Relaxed point defects in Zr6O11 (Pmm2)

Each is one defect in a periodic cell, named by the atoms that it adds and removes. Nearby atoms may have rearranged, and its site needn't be the most stable one. Unless it was free, the lattice is the bulk crystal's, which may come from another functional.

One O vacancy (O87Zr48), relaxed in HSE06:
135
Lattice="7.174 -7.2078 0 -7.174 -7.2078 0 0 0 -15.6119" pbc="T T T"
Zr -3.574 -7.205 -15.607
Zr 0 -7.22 -15.583
Zr 3.574 -7.205 -15.607
Zr -3.574 -3.602 -15.608
Zr 0 -3.587 -15.581
Zr 3.574 -3.602 -15.608
O -0.001 -9.076 -14.58
O -3.589 -9.007 -14.596
O 3.588 -9.007 -14.596
O -3.431 -5.404 -14.648
O -0.001 -5.404 -14.609
O 3.431 -5.404 -14.648
O -0.001 -1.732 -14.579
O -0.001 -12.611 -14.524
O -1.882 -10.844 -13.985
O 1.881 -10.844 -13.985
O -5.295 -7.169 -13.982
O -1.743 -7.238 -13.964
O 1.742 -7.237 -13.965
O 5.294 -7.169 -13.981
O -1.742 -3.569 -13.963
O 1.741 -3.569 -13.963
Zr -1.697 -12.609 -12.97
Zr 1.695 -12.609 -12.971
Zr -5.397 -8.965 -13.02
Zr -1.778 -9.049 -13.02
Zr 1.776 -9.049 -13.021
Zr 5.395 -8.965 -13.019
Zr -1.812 -5.403 -13.029
Zr 1.811 -5.403 -13.03
O -3.588 -9.01 -11.972
O 3.585 -9.01 -11.972
O -0.001 -8.816 -11.961
O -3.622 -5.399 -12.002
O 0 -5.405 -11.986
O 3.62 -5.399 -12.002
O 0 -1.982 -11.957
Zr -0.001 -7.19 -10.463
Zr -0.001 -3.631 -10.467
Zr -0.002 -10.776 -10.383
Zr -3.534 -7.207 -10.445
Zr 3.535 -7.207 -10.445
Zr -3.539 -3.613 -10.444
Zr 3.54 -3.613 -10.443
Zr -0.002 -0.05 -10.377
O -0.002 -12.616 -9.515
O -3.588 -9.01 -9.419
O -0.002 -8.967 -9.387
O 3.584 -9.01 -9.419
O -3.622 -5.411 -9.421
O -0.002 -5.406 -9.381
O 3.619 -5.411 -9.421
O -0.002 -1.857 -9.382
O -1.763 -10.806 -8.891
O 1.759 -10.806 -8.892
O -5.424 -7.221 -8.892
O -1.837 -7.201 -8.894
O 1.833 -7.201 -8.895
O 5.42 -7.221 -8.891
O -1.846 -3.615 -8.891
O 1.842 -3.616 -8.893
Zr -1.795 -9.008 -7.858
Zr 1.793 -9.008 -7.858
Zr -5.366 -5.409 -7.874
Zr -1.787 -5.408 -7.857
Zr 1.785 -5.408 -7.857
Zr 5.364 -5.409 -7.874
Zr -1.795 -1.811 -7.856
Zr 1.793 -1.811 -7.856
O -0.001 -12.617 -6.862
O -3.588 -9.013 -6.813
O -0.001 -9.015 -6.804
O 3.585 -9.013 -6.813
O -3.588 -5.407 -6.821
O -0.001 -5.408 -6.799
O 3.586 -5.407 -6.821
O -0.001 -1.799 -6.801
O -1.796 -10.815 -6.272
O 1.795 -10.816 -6.272
O -5.378 -7.208 -6.271
O -1.792 -7.21 -6.27
O 1.79 -7.21 -6.27
O 5.377 -7.208 -6.271
O -1.792 -3.605 -6.269
O 1.79 -3.605 -6.269
Zr -3.586 -10.811 -5.242
Zr -0.001 -10.808 -5.248
Zr 3.584 -10.811 -5.242
Zr -3.589 -7.21 -5.242
Zr -0.001 -7.211 -5.236
Zr 3.587 -7.21 -5.242
Zr -0.001 -3.602 -5.235
Zr -0.001 -0.006 -5.248
O -0.001 -12.615 -4.224
O -3.587 -9.011 -4.21
O 0 -9.012 -4.203
O 3.586 -9.01 -4.21
O -3.594 -5.407 -4.219
O 0 -5.407 -4.202
O 3.593 -5.407 -4.219
O 0 -1.802 -4.202
O -1.796 -10.811 -3.645
O 1.796 -10.811 -3.645
O -5.38 -7.21 -3.644
O -1.79 -7.208 -3.642
O 1.79 -7.208 -3.642
O 5.38 -7.21 -3.644
O -1.792 -3.605 -3.642
O 1.791 -3.605 -3.642
Zr -1.794 -9.009 -2.624
Zr 1.793 -9.009 -2.624
Zr -5.367 -5.407 -2.636
Zr -1.78 -5.407 -2.625
Zr 1.779 -5.407 -2.625
Zr 5.367 -5.406 -2.635
Zr -1.793 -1.804 -2.623
Zr 1.793 -1.804 -2.623
O 0 -12.613 -1.584
O 0 -9.057 -1.588
O -3.587 -9.011 -1.603
O 3.587 -9.011 -1.603
O -3.574 -5.405 -1.619
O 0 -5.407 -1.587
O 3.574 -5.404 -1.619
O 0 -1.752 -1.587
O -1.801 -10.833 -1.015
O 1.801 -10.832 -1.015
O -5.372 -7.185 -1.014
O -1.776 -7.232 -1.015
O 1.776 -7.232 -1.015
O 5.372 -7.184 -1.013
O -1.775 -3.578 -1.015
O 1.774 -3.578 -1.015
Zr 0 -14.395 -0.031
Zr 0 -10.828 -0.033

One O vacancy (O87Zr48, charge -1, atomic moments summing to 0.6 μB), relaxed in HSE06:
135
Lattice="7.174 -7.2078 0 -7.174 -7.2078 0 0 0 -15.6119" pbc="T T T"
Zr -0.007 -7.199 -15.595
Zr 3.539 -7.097 -15.596
Zr -3.553 -7.176 -15.52
Zr 0.03 -3.489 -15.401
O -3.255 -5.293 -14.695
O 3.24 -5.311 -14.705
O 0.036 -9.062 -14.588
O -3.498 -9.01 -14.592
O 3.796 -8.893 -14.626
O 0.045 -5.389 -14.575
O 0.233 -12.559 -14.523
O 0.102 -1.529 -14.527
O 5.362 -6.937 -14.197
O -1.825 -10.906 -14.129
O 2.082 -10.703 -14.04
O -1.685 -7.231 -14.017
O 1.799 -7.227 -13.975
O -1.528 -3.467 -13.811
O 1.674 -3.47 -13.84
O -4.845 -7.059 -13.723
Zr -1.707 -9.113 -13.056
Zr 5.491 -8.701 -13.137
Zr -1.747 -5.412 -13.109
Zr 1.84 -12.424 -12.992
Zr 1.815 -8.986 -12.954
Zr 1.857 -5.358 -13.015
Zr -5.395 -8.815 -12.899
Zr -1.418 -12.524 -12.844
O 3.759 -5.376 -12.064
O -3.495 -9.056 -11.98
O 3.743 -9.031 -11.956
O 0.04 -8.547 -12.016
O -3.431 -4.867 -12.012
O -0.031 -5.192 -11.921
O -0.103 -2.087 -11.829
Zr 3.779 -7.202 -10.593
Zr -3.393 -10.966 -10.509
Zr -0.012 -10.932 -10.471
Zr -3.543 -7.443 -10.402
Zr -0.02 -7.223 -10.398
Zr 0.446 -3.628 -10.449
Zr 0.068 -0.159 -10.427
Zr 3.375 -10.811 -10.332
O 0.291 -12.733 -9.569
O -3.672 -5.512 -9.483
O -3.346 -9.141 -9.427
O -0.066 -9.074 -9.441
O 3.488 -8.895 -9.399
O 3.583 -5.532 -9.398
O -0.036 -5.302 -9.344
O -0.004 -1.957 -9.27
O 5.464 -7.263 -8.959
O -2.042 -3.605 -8.968
O -1.716 -10.98 -8.908
O 1.851 -10.833 -8.9
O -5.292 -7.387 -8.856
O -1.755 -7.226 -8.875
O 1.898 -3.636 -8.883
O 1.539 -7.208 -8.817
Zr -1.805 -9.103 -7.879
Zr 5.309 -9.055 -7.898
Zr 1.743 -8.993 -7.894
Zr -5.4 -5.522 -7.914
Zr -1.846 -5.392 -7.944
Zr 5.261 -5.505 -7.832
Zr 1.684 -5.449 -7.831
Zr 1.679 -1.885 -7.747
O -0.047 -12.762 -6.914
O -3.63 -9.149 -6.828
O -0.006 -9.109 -6.803
O 3.51 -9.074 -6.814
O -3.599 -5.524 -6.846
O -0.107 -5.476 -6.776
O 3.501 -5.413 -6.804
O -0.11 -1.831 -6.735
O 1.745 -10.965 -6.29
O -1.824 -10.895 -6.298
O -1.842 -7.385 -6.261
O 1.737 -7.244 -6.264
O 5.28 -7.246 -6.315
O -1.862 -3.652 -6.305
O -5.431 -7.305 -6.235
O 1.684 -3.647 -6.244
Zr 3.51 -10.871 -5.27
Zr -0.034 -10.84 -5.262
Zr -0.072 -7.261 -5.256
Zr 3.544 -3.625 -5.26
Zr 3.521 -7.285 -5.229
Zr -3.622 -7.236 -5.247
Zr 7.085 -7.245 -5.245
Zr -0.104 -3.646 -5.205
O -0.157 -12.639 -4.26
O -0.059 -9.055 -4.203
O 3.523 -9.091 -4.22
O -3.695 -9.027 -4.212
O -0.032 -5.468 -4.189
O 3.555 -5.461 -4.231
O -3.651 -5.444 -4.226
O -0.03 -1.846 -4.173
O 1.704 -10.863 -3.66
O -1.912 -10.806 -3.685
O 1.771 -7.265 -3.65
O 5.317 -7.273 -3.708
O -1.843 -7.229 -3.654
O -5.466 -7.198 -3.571
O 1.753 -3.652 -3.619
O -1.785 -3.645 -3.625
Zr 5.296 -5.441 -2.718
Zr 1.758 -9.072 -2.626
Zr -1.84 -9.035 -2.623
Zr -1.755 -5.46 -2.604
Zr 1.747 -5.475 -2.64
Zr -5.354 -5.418 -2.563
Zr 1.763 -1.85 -2.632
Zr -1.788 -1.838 -2.595
O -0.087 -12.584 -1.607
O 3.555 -9.087 -1.63
O -0.042 -9.014 -1.591
O -3.629 -8.904 -1.598
O 0.011 -5.418 -1.567
O 3.523 -5.32 -1.637
O -3.54 -5.232 -1.643
O 0 -1.54 -1.586
O -1.839 -10.752 -1.087
O 5.261 -7.138 -1.147
O 1.75 -10.807 -1.026
O -1.784 -7.161 -1.031
O 1.777 -7.241 -1.041
O 1.726 -3.425 -0.962
O -5.357 -6.958 -0.85
O -1.683 -3.428 -0.935
Zr -0.131 -14.272 -0.13
Zr -3.607 -10.751 -0.016
Zr -0.07 -10.798 -0.037
Zr 3.592 -10.709 -0.038

One O vacancy (O87Zr48, charge -2, atomic moments summing to 1 μB), relaxed in HSE06:
135
Lattice="7.174 -7.2078 0 -7.174 -7.2078 0 0 0 -15.6119" pbc="T T T"
Zr -3.571 -7.295 -15.583
Zr 3.554 -7.277 -15.587
Zr -3.556 -3.672 -15.582
Zr 0.011 -7.365 -15.524
Zr 0.022 -3.701 -15.422
O -3.174 -5.487 -14.708
O 3.269 -5.469 -14.722
O 0.206 -12.639 -14.564
O 0.112 -9.24 -14.554
O -3.557 -9.119 -14.646
O 3.844 -9.043 -14.622
O 0.073 -5.553 -14.551
O 0.053 -1.72 -14.61
O -1.841 -11.012 -14.191
O 5.392 -7.082 -14.156
O -1.629 -7.401 -13.955
O -5.066 -7.22 -13.953
O 2.263 -10.915 -13.894
O 1.834 -7.389 -13.926
O 1.711 -3.633 -13.916
O -1.537 -3.642 -13.799
Zr 5.498 -8.872 -13.122
Zr -1.631 -9.298 -13.043
Zr -5.306 -8.999 -13.001
Zr -1.733 -5.58 -13.022
Zr -5.417 -5.469 -12.968
Zr 1.889 -5.529 -13.012
Zr -1.428 -12.645 -12.857
Zr 1.8 -9.213 -12.902
O -3.468 -9.256 -12.069
O 3.767 -5.431 -12.062
O 3.751 -9.158 -11.953
O -3.556 -5.567 -12.01
O 0.036 -2.08 -11.961
O 0.033 -8.709 -11.905
O 0.075 -5.415 -11.928
Zr 3.822 -7.067 -10.572
Zr -3.407 -10.794 -10.511
Zr 0.028 -10.757 -10.494
Zr -7.099 -7.199 -10.484
Zr -3.478 -7.103 -10.453
Zr 0.326 -3.565 -10.469
Zr 0.044 -7.132 -10.411
Zr 3.519 -10.615 -10.335
O 0.36 -12.577 -9.624
O -3.388 -8.998 -9.503
O -0.066 -8.974 -9.364
O 3.582 -8.789 -9.389
O -3.62 -5.352 -9.427
O 3.569 -5.423 -9.387
O -0.014 -1.837 -9.377
O -0.052 -5.252 -9.334
O -1.743 -10.866 -8.927
O 1.91 -10.696 -8.858
O -5.303 -7.244 -8.866
O -1.804 -7.118 -8.857
O 5.5 -7.108 -8.933
O 1.836 -3.549 -8.898
O 1.561 -7.13 -8.775
O -2.03 -3.498 -8.782
Zr 1.759 -12.589 -7.938
Zr -1.841 -8.986 -7.937
Zr 5.307 -8.902 -7.88
Zr -1.862 -5.308 -7.87
Zr 1.702 -8.917 -7.827
Zr 5.233 -5.371 -7.82
Zr 1.672 -5.345 -7.841
Zr 1.691 -1.766 -7.831
O -0.051 -12.568 -6.939
O -3.647 -9.012 -6.863
O -0.073 -8.973 -6.769
O 3.518 -8.912 -6.79
O -3.644 -5.365 -6.802
O 3.475 -5.331 -6.798
O -0.088 -1.719 -6.791
O -0.097 -5.346 -6.749
O -1.866 -10.799 -6.309
O -5.451 -7.178 -6.266
O -1.872 -7.199 -6.251
O 5.289 -7.121 -6.296
O 1.689 -3.54 -6.259
O 1.72 -10.768 -6.247
O 1.705 -7.157 -6.207
O -1.872 -3.545 -6.208
Zr -0.082 -10.777 -5.257
Zr -3.663 -7.156 -5.258
Zr 7.095 -7.194 -5.261
Zr 3.518 -3.553 -5.271
Zr 3.493 -10.819 -5.24
Zr -0.103 -7.199 -5.23
Zr 3.508 -7.228 -5.215
Zr -0.091 -3.592 -5.211
O -0.197 -12.592 -4.291
O -3.683 -8.951 -4.245
O -0.072 -8.982 -4.185
O 3.486 -9.035 -4.194
O -3.692 -5.383 -4.205
O -0.024 -5.392 -4.163
O 3.533 -5.372 -4.24
O -0.075 -1.776 -4.217
O -1.9 -10.757 -3.706
O 5.259 -7.227 -3.693
O 1.671 -10.828 -3.608
O -5.49 -7.154 -3.638
O -1.834 -7.165 -3.63
O 1.776 -7.204 -3.602
O -1.802 -3.611 -3.596
O 1.744 -3.566 -3.644
Zr 5.286 -5.382 -2.72
Zr -5.416 -8.963 -2.637
Zr -1.821 -8.979 -2.626
Zr 1.777 -9.008 -2.601
Zr 5.362 -8.995 -2.606
Zr -5.348 -5.391 -2.558
Zr -1.726 -5.388 -2.561
Zr 1.744 -5.366 -2.648
O 3.503 -5.402 -1.652
O -0.09 -12.627 -1.632
O -0.036 -9.158 -1.579
O 3.566 -9.141 -1.603
O -3.63 -8.932 -1.642
O -3.531 -5.36 -1.627
O -0.019 -1.586 -1.646
O 0.033 -5.465 -1.53
O -1.894 -10.85 -1.143
O 5.285 -7.2 -1.114
O 1.767 -7.395 -0.993
O -1.737 -7.304 -1.009
O -5.368 -7.089 -0.985
O 1.714 -3.523 -1.017
O 1.778 -10.951 -0.938
O -1.68 -3.576 -0.95
Zr -0.128 -10.925 -0.105
Zr 7.079 -7.198 -0.101
Zr 3.529 -3.692 -0.019

One O vacancy (O87Zr48, charge -4), relaxed in HSE06:
135
Lattice="7.174 -7.2078 0 -7.174 -7.2078 0 0 0 -15.6119" pbc="T T T"
Zr -3.572 -7.207 -15.562
Zr 3.559 -7.206 -15.586
Zr -3.576 -3.605 -15.576
Zr 3.56 -3.613 -15.594
Zr 0.006 -7.24 -15.49
Zr 0.009 -3.576 -15.477
O -3.211 -5.403 -14.701
O 3.253 -5.409 -14.732
O 0.154 -12.617 -14.558
O 0.05 -9.152 -14.583
O -3.479 -9.034 -14.613
O 3.718 -8.995 -14.616
O 0.087 -5.413 -14.585
O 0.056 -1.658 -14.585
O -1.864 -10.956 -14.152
O 5.318 -7.067 -14.144
O 2.107 -10.866 -13.965
O -1.616 -7.269 -13.916
O 1.766 -7.299 -13.943
O -5.059 -7.147 -13.945
O -1.594 -3.55 -13.903
O 1.757 -3.525 -13.937
Zr -1.692 -9.191 -13.055
Zr 5.473 -8.842 -13.055
Zr 1.798 -9.125 -12.951
Zr -5.354 -8.903 -12.961
Zr -1.782 -5.41 -12.968
Zr 1.859 -5.415 -13.012
Zr 1.681 -12.606 -12.915
Zr -1.469 -12.612 -12.797
O 3.721 -5.396 -12.066
O -3.495 -9.004 -11.999
O 3.668 -9.05 -11.997
O 0.031 -8.698 -11.974
O -3.614 -5.389 -12.004
O 0.052 -5.412 -11.97
O 0.041 -2.078 -11.98
Zr -3.366 -10.904 -10.554
Zr 3.807 -7.103 -10.561
Zr -0.038 -14.366 -10.503
Zr -0.038 -10.866 -10.508
Zr -3.536 -7.253 -10.453
Zr 0.07 -7.193 -10.457
Zr 0.114 -3.6 -10.48
Zr 3.636 -10.755 -10.45
O 0.293 -12.613 -9.49
O -3.531 -9.108 -9.44
O -0.1 -9.016 -9.411
O 3.61 -8.88 -9.438
O -3.625 -5.416 -9.442
O -0.112 -5.378 -9.373
O 3.465 -5.413 -9.368
O -0.108 -1.815 -9.406
O -1.77 -10.883 -8.913
O 1.892 -10.759 -8.858
O -5.3 -7.267 -8.855
O 5.415 -7.138 -8.914
O -1.911 -7.223 -8.829
O 1.58 -7.192 -8.814
O -1.986 -3.576 -8.802
O 1.628 -3.604 -8.836
Zr -1.815 -9.036 -7.907
Zr 1.759 -8.992 -7.905
Zr 5.35 -8.976 -7.901
Zr -5.378 -5.406 -7.926
Zr -1.838 -5.399 -7.923
Zr 1.714 -5.398 -7.867
Zr 5.295 -5.406 -7.851
Zr 1.754 -1.816 -7.892
O -0.041 -12.616 -6.881
O -3.641 -9.058 -6.821
O -0.01 -9.036 -6.802
O 3.526 -8.959 -6.814
O -3.576 -5.411 -6.794
O -0.1 -5.401 -6.766
O 3.54 -5.396 -6.808
O -0.02 -1.769 -6.802
O -1.829 -10.81 -6.288
O 5.339 -7.203 -6.288
O 1.767 -10.854 -6.246
O -1.83 -7.294 -6.233
O -5.407 -7.176 -6.241
O 1.745 -7.153 -6.222
O 1.74 -3.644 -6.228
O -1.832 -3.521 -6.222
Zr -0.033 -10.803 -5.263
Zr -3.624 -7.192 -5.251
Zr 7.137 -7.217 -5.261
Zr 3.552 -3.581 -5.255
Zr 3.546 -10.83 -5.249
Zr -0.049 -7.206 -5.245
Zr 3.549 -7.232 -5.248
Zr -0.05 -3.61 -5.239
O -0.084 -12.613 -4.246
O -3.627 -8.987 -4.212
O -0.024 -9 -4.204
O 3.551 -9.034 -4.209
O -3.655 -5.407 -4.205
O -0.001 -5.408 -4.175
O 3.597 -5.405 -4.238
O -0.027 -1.812 -4.204
O -1.837 -10.785 -3.682
O 5.339 -7.234 -3.68
O 1.732 -10.823 -3.621
O -5.444 -7.198 -3.616
O -1.808 -7.187 -3.619
O 1.799 -7.215 -3.617
O -1.806 -3.628 -3.613
O 1.794 -3.6 -3.62
Zr 5.314 -5.405 -2.694
Zr -1.814 -9.001 -2.615
Zr 1.767 -9.017 -2.603
Zr 5.362 -9.02 -2.614
Zr -5.374 -5.406 -2.59
Zr -1.758 -5.408 -2.569
Zr 1.751 -5.407 -2.618
Zr 1.768 -1.797 -2.604
O -0.064 -12.618 -1.61
O -0.025 -9.126 -1.599
O 3.564 -9.079 -1.611
O -3.61 -8.955 -1.611
O -3.563 -5.399 -1.622
O 0.012 -5.416 -1.554
O 3.537 -5.401 -1.649
O -0.023 -1.676 -1.602
O -1.855 -10.834 -1.104
O 5.311 -7.189 -1.103
O 1.782 -10.894 -0.98
O -1.741 -7.254 -0.992
O 1.753 -7.298 -1.01
O -5.384 -7.124 -0.97
O -1.731 -3.558 -0.986
O 1.746 -3.52 -1.01
Zr -0.09 -10.872 -0.051
Zr 7.08 -7.152 -0.059

One O vacancy (O87Zr48, charge -3, atomic moments summing to 1.5 μB), relaxed in HSE06:
135
Lattice="7.174 -7.2078 0 -7.174 -7.2078 0 0 0 -15.6119" pbc="T T T"
Zr -3.588 -7.287 -15.588
Zr 0.003 -7.363 -15.467
Zr -3.574 -3.642 -15.536
Zr -0.002 -3.634 -15.515
O -3.187 -5.482 -14.741
O 3.188 -5.464 -14.741
O -3.47 -9.109 -14.639
O 3.742 -8.993 -14.609
O 0.024 -5.478 -14.604
O 0.013 -1.695 -14.606
O 0.191 -12.635 -14.534
O 0.066 -9.251 -14.54
O -1.877 -11.049 -14.202
O 5.321 -7.054 -14.189
O -5.074 -7.227 -13.962
O -1.622 -7.362 -13.905
O 1.709 -7.36 -13.912
O -1.654 -3.601 -13.919
O 1.699 -3.589 -13.943
O 2.259 -10.925 -13.826
Zr -1.713 -9.324 -13.082
Zr 5.454 -8.822 -13.128
Zr -1.765 -5.484 -13.096
Zr -5.416 -8.97 -12.955
Zr 1.826 -5.482 -13.03
Zr 1.697 -12.695 -12.872
Zr 1.751 -9.199 -12.887
Zr -1.46 -12.653 -12.781
O 3.694 -5.42 -12.07
O -3.508 -9.108 -12.019
O -3.52 -5.652 -12.015
O -0.067 -2.279 -12.022
O 3.726 -9.112 -11.946
O -0.072 -8.677 -11.92
O -0.009 -5.492 -11.946
Zr 3.815 -7.083 -10.565
Zr 0.013 -14.25 -10.479
Zr -0.032 -10.87 -10.514
Zr -3.417 -10.841 -10.54
Zr -3.736 -7.155 -10.429
Zr 0.155 -7.212 -10.391
Zr 0.213 -3.564 -10.417
Zr 3.461 -10.658 -10.343
O -3.561 -9.02 -9.437
O 3.576 -8.862 -9.375
O -3.592 -5.357 -9.405
O -0.038 -5.35 -9.38
O 3.472 -5.416 -9.399
O -0.014 -1.774 -9.399
O 0.115 -12.547 -9.263
O -0.061 -9.026 -9.343
O -1.853 -10.821 -8.936
O 1.9 -10.75 -8.857
O -5.308 -7.181 -8.898
O -1.815 -7.171 -8.879
O 5.404 -7.154 -8.94
O 1.726 -3.577 -8.871
O -1.893 -3.535 -8.871
O 1.597 -7.184 -8.804
Zr -1.788 -12.584 -7.902
Zr -5.391 -8.986 -7.907
Zr -1.804 -8.975 -7.923
Zr 5.385 -8.965 -7.885
Zr -1.807 -5.361 -7.931
Zr 1.773 -5.377 -7.853
Zr 1.785 -12.575 -7.836
Zr 1.754 -8.961 -7.843
O -0.033 -12.599 -6.766
O -3.622 -9.006 -6.83
O -0.014 -8.976 -6.763
O 3.556 -8.981 -6.796
O -3.56 -5.353 -6.798
O -0.051 -5.381 -6.784
O 3.594 -5.384 -6.832
O 0.021 -1.756 -6.81
O -1.799 -10.773 -6.312
O -1.823 -7.225 -6.26
O 5.369 -7.215 -6.307
O -5.389 -7.134 -6.276
O 1.778 -3.62 -6.27
O -1.797 -3.514 -6.255
O 1.763 -10.82 -6.238
O 1.779 -7.156 -6.236
Zr -3.582 -10.772 -5.282
Zr 3.581 -10.796 -5.253
Zr -0.034 -7.187 -5.256
Zr 3.592 -7.211 -5.257
Zr -0.01 -3.588 -5.255
Zr -0.019 -14.393 -5.249
Zr -0.039 -10.787 -5.223
Zr -3.604 -7.17 -5.249
O 3.602 -5.382 -4.251
O -0.081 -12.597 -4.198
O -3.613 -8.973 -4.232
O -0.037 -8.967 -4.179
O 3.54 -9.006 -4.203
O -3.675 -5.38 -4.218
O -0.005 -5.384 -4.196
O -0.027 -1.796 -4.218
O -1.828 -10.769 -3.704
O 5.334 -7.217 -3.701
O 1.786 -3.578 -3.65
O 1.713 -10.795 -3.588
O -5.442 -7.181 -3.638
O -1.822 -7.159 -3.635
O 1.78 -7.186 -3.624
O -1.83 -3.603 -3.638
Zr 5.304 -5.392 -2.703
Zr 1.802 -12.599 -2.584
Zr -1.817 -8.975 -2.623
Zr 1.753 -8.977 -2.604
Zr 5.344 -9.003 -2.614
Zr -1.771 -5.378 -2.584
Zr 1.731 -5.374 -2.639
Zr 1.756 -1.778 -2.626
O 3.517 -5.407 -1.657
O -0.08 -12.613 -1.591
O -0.034 -9.136 -1.562
O 3.539 -9.042 -1.603
O -3.617 -8.908 -1.637
O -3.561 -5.378 -1.638
O 0 -5.315 -1.582
O -0.027 -1.654 -1.626
O -1.892 -10.838 -1.144
O 5.307 -7.186 -1.126
O -1.724 -7.261 -0.998
O 1.717 -7.292 -1.008
O -5.391 -7.113 -0.99
O -1.755 -3.521 -0.992
O 1.745 -3.495 -1.025
O 1.777 -10.922 -0.907
Zr -0.132 -10.937 -0.086
Zr 7.086 -7.165 -0.066
Zr 3.556 -7.243 -0.013
Zr 3.537 -3.683 0.001

One O vacancy (O87Zr48, charge +1, atomic moments summing to 0.5 μB), relaxed in HSE06:
135
Lattice="7.174 -7.2078 0 -7.174 -7.2078 0 0 0 -15.6119" pbc="T T T"
Zr 0 -7.207 -15.602
Zr 0 -3.594 -15.598
O -3.587 -9.007 -14.6
O -0.007 -9.05 -14.583
O 3.591 -9.004 -14.6
O -3.524 -5.399 -14.611
O -0.003 -5.402 -14.601
O 3.499 -5.402 -14.619
O -0.004 -1.751 -14.58
O 0 -12.608 -14.513
O -1.863 -10.822 -13.999
O 1.857 -10.814 -14.01
O -5.316 -7.193 -14.006
O -1.773 -7.218 -13.972
O 1.763 -7.222 -13.971
O 5.315 -7.187 -13.997
O -1.766 -3.582 -13.969
O 1.76 -3.58 -13.968
Zr -1.753 -12.607 -13.027
Zr 1.773 -12.606 -13.04
Zr -5.396 -8.979 -13.028
Zr -1.777 -9.027 -13.032
Zr 1.776 -9.028 -13.029
Zr 5.397 -8.98 -13.03
Zr -1.802 -5.4 -13.024
Zr 1.814 -5.401 -13.026
O -3.586 -9.007 -11.969
O 3.586 -9.013 -11.969
O 0.001 -8.789 -11.965
O -3.62 -5.392 -11.974
O 0.004 -5.403 -11.986
O 3.628 -5.395 -11.977
O 0.002 -1.995 -11.956
Zr 0.004 -7.187 -10.461
Zr 0.006 -3.638 -10.465
Zr -3.499 -7.212 -10.428
Zr 3.508 -7.209 -10.43
Zr -3.498 -3.614 -10.425
Zr 3.509 -3.617 -10.427
Zr 0.003 -10.772 -10.328
Zr 0.004 -0.065 -10.332
O 0.01 -12.621 -9.486
O -3.579 -9.015 -9.411
O 0.003 -8.964 -9.373
O 3.59 -9.01 -9.411
O -3.612 -5.415 -9.409
O 0.001 -5.406 -9.376
O 3.619 -5.415 -9.41
O 0.004 -1.867 -9.367
O -1.75 -10.809 -8.921
O 1.761 -10.806 -8.922
O -5.418 -7.227 -8.919
O -1.837 -7.206 -8.905
O 1.839 -7.205 -8.906
O 5.432 -7.225 -8.917
O -1.851 -3.615 -8.902
O 1.852 -3.616 -8.905
Zr -5.363 -5.413 -7.871
Zr 5.368 -5.413 -7.868
Zr -1.793 -9.012 -7.849
Zr 1.797 -9.01 -7.849
Zr -1.787 -5.411 -7.849
Zr 1.788 -5.411 -7.849
Zr -1.793 -1.811 -7.846
Zr 1.797 -1.813 -7.846
O 0.003 -12.62 -6.858
O -3.584 -9.016 -6.811
O 0.002 -9.021 -6.802
O 3.588 -9.014 -6.811
O -3.585 -5.409 -6.817
O 0.001 -5.409 -6.798
O 3.589 -5.409 -6.819
O 0.002 -1.797 -6.798
O -1.794 -10.819 -6.292
O 1.799 -10.818 -6.294
O -5.374 -7.209 -6.292
O -1.789 -7.213 -6.282
O 1.792 -7.211 -6.282
O 5.378 -7.208 -6.29
O -1.789 -3.605 -6.28
O 1.792 -3.606 -6.281
Zr 0.003 -10.809 -5.251
Zr 0.003 -0.006 -5.25
Zr -3.582 -10.812 -5.242
Zr -3.586 -7.209 -5.242
Zr 0.002 -7.21 -5.235
Zr 3.59 -7.21 -5.242
Zr -3.588 -3.605 -5.242
Zr 0.002 -3.603 -5.233
O 0 -12.615 -4.223
O -3.586 -9.011 -4.212
O 0.002 -9.013 -4.206
O 3.587 -9.011 -4.212
O -3.59 -5.408 -4.214
O 0.001 -5.407 -4.201
O 3.592 -5.407 -4.216
O 0.001 -1.801 -4.203
O -1.795 -10.812 -3.657
O 1.796 -10.813 -3.66
O -5.38 -7.208 -3.658
O 1.792 -7.208 -3.65
O 5.38 -7.209 -3.656
O -1.789 -7.209 -3.65
O -1.791 -3.605 -3.648
O 1.793 -3.604 -3.649
Zr -1.794 -9.011 -2.632
Zr 1.792 -9.012 -2.633
Zr -5.371 -5.407 -2.638
Zr -1.783 -5.407 -2.627
Zr 1.783 -5.406 -2.629
Zr 5.371 -5.406 -2.639
Zr -1.792 -1.802 -2.631
Zr 1.791 -1.801 -2.631
O -0.001 -12.612 -1.581
O -3.588 -9.007 -1.602
O 0 -9.048 -1.59
O 3.587 -9.012 -1.603
O -3.577 -5.404 -1.607
O 0.001 -5.406 -1.586
O 3.577 -5.403 -1.611
O -0.001 -1.759 -1.587
O -1.798 -10.826 -1.026
O 1.797 -10.826 -1.031
O -5.377 -7.187 -1.028
O -1.781 -7.222 -1.019
O 1.78 -7.225 -1.02
O 5.375 -7.188 -1.024
O -1.779 -3.586 -1.017
O 1.779 -3.582 -1.018
Zr 0 -14.403 -0.034
Zr 0.001 -10.815 -0.035
Zr 3.591 -10.803 -0.009
Zr -3.583 -7.206 -0.007
Zr 3.58 -7.204 -0.007
Zr 3.581 -3.598 -0.008
